Relaxed structures: CdGa4P4Se

In CdGa4P4Se, every P atom was replaced by As or Sb. Each began in the structure of CdGa4P4Se, and the atoms and the lattice relaxed within its symmetry.

CdGa4As4Se (Cm), relaxed in HSE06 (VASP):
{"group": "Cm", "cell": {"a": 7.015, "b": 4.049, "c": 16.995, "beta": 97.92}, "sites": [["As", "2a", 0.0502, 0.5, 0.6507], ["As", "2a", 0.1522, 0, 0.4567], ["As", "2a", 0.2542, 0.5, 0.2625], ["As", "2a", 0.4483, 0.5, 0.8449], ["Cd", "2a", 0.4996, 0.5, 0.999], ["Ga", "2a", 0.0992, 0.5, 0.7976], ["Ga", "2a", 0.2011, 0, 0.6035], ["Ga", "2a", 0.3031, 0.5, 0.4094], ["Ga", "2a", 0.4055, 0, 0.2162], ["Se", "2a", 0.3573, 0, 0.0719]]}

CdGa4As4Se (started in Cm), relaxed in PBEsol (VASP) (doubtful: it relaxed to a cell whose proportions differ from the given one's by over 8%):
{"group": "R3m", "cell": {"a": 4.037, "c": 50.27}, "sites": [["As", "3a", 0, 0, 0.1523], ["As", "3a", 0, 0, 0.5504], ["As", "3a", 0, 0, 0.7541], ["As", "3a", 0, 0, 0.9485], ["Cd", "3a", 0, 0, 0.9997], ["Ga", "3a", 0, 0, 0.2013], ["Ga", "3a", 0, 0, 0.4052], ["Ga", "3a", 0, 0, 0.5994], ["Ga", "3a", 0, 0, 0.8031], ["Se", "3a", 0, 0, 0.357]]}

CdGa4As4Se (Cm), relaxed in r2SCAN (VASP):
{"group": "Cm", "cell": {"a": 7.002, "b": 4.043, "c": 16.979, "beta": 97.88}, "sites": [["As", "2a", 0.0528, 0, 0.1553], ["As", "2a", 0.2452, 0, 0.7373], ["As", "2a", 0.3473, 0.5, 0.5431], ["As", "2a", 0.45, 0, 0.3493], ["Cd", "2a", 0.0002, 0, 0.0015], ["Ga", "2a", 0.0939, 0.5, 0.7837], ["Ga", "2a", 0.1964, 0, 0.5905], ["Ga", "2a", 0.299, 0.5, 0.3964], ["Ga", "2a", 0.402, 0, 0.2026], ["Se", "2a", 0.1424, 0.5, 0.9279]]}

CdGa4As4Se (Cm), held on the lattice of CdGa4P4Se, relaxed in HSE06 (VASP):
{"group": "Cm", "cell": {"a": 6.785, "b": 3.915, "c": 16.561, "beta": 97.83}, "sites": [["As", "2a", 0.0503, 0.5, 0.6508], ["As", "2a", 0.1521, 0, 0.4571], ["As", "2a", 0.2542, 0.5, 0.2632], ["As", "2a", 0.4484, 0.5, 0.8447], ["Cd", "2a", 0.4993, 0.5, 0.9977], ["Ga", "2a", 0.0993, 0.5, 0.797], ["Ga", "2a", 0.2012, 0, 0.6033], ["Ga", "2a", 0.303, 0.5, 0.4095], ["Ga", "2a", 0.4054, 0, 0.2166], ["Se", "2a", 0.3575, 0, 0.0725]]}

CdGa4As4Se (Cm), held on the lattice of CdGa4P4Se, relaxed in PBEsol (VASP) (doubtful: it relaxed to a cell whose proportions differ from the given one's by over 8%):
{"group": "Cm", "cell": {"a": 6.744, "b": 3.894, "c": 16.471, "beta": 97.86}, "sites": [["As", "2a", 0.0503, 0.5, 0.6511], ["As", "2a", 0.1522, 0, 0.4572], ["As", "2a", 0.254, 0.5, 0.2631], ["As", "2a", 0.449, 0.5, 0.8451], ["Cd", "2a", 0.4993, 0.5, 0.9977], ["Ga", "2a", 0.0998, 0.5, 0.7974], ["Ga", "2a", 0.201, 0, 0.6034], ["Ga", "2a", 0.3029, 0.5, 0.4094], ["Ga", "2a", 0.405, 0, 0.2163], ["Se", "2a", 0.3574, 0, 0.0719]]}

CdGa4As4Se (Cm), held on the lattice of CdGa4P4Se, relaxed in r2SCAN (VASP):
{"group": "Cm", "cell": {"a": 6.763, "b": 3.904, "c": 16.541, "beta": 97.82}, "sites": [["As", "2a", 0.0507, 0.5, 0.6508], ["As", "2a", 0.1524, 0, 0.4572], ["As", "2a", 0.2546, 0.5, 0.2634], ["As", "2a", 0.4482, 0.5, 0.8444], ["Cd", "2a", 0.4983, 0.5, 0.9972], ["Ga", "2a", 0.099, 0.5, 0.7968], ["Ga", "2a", 0.2016, 0, 0.6033], ["Ga", "2a", 0.3032, 0.5, 0.4095], ["Ga", "2a", 0.4058, 0, 0.2168], ["Se", "2a", 0.3569, 0, 0.0729]]}
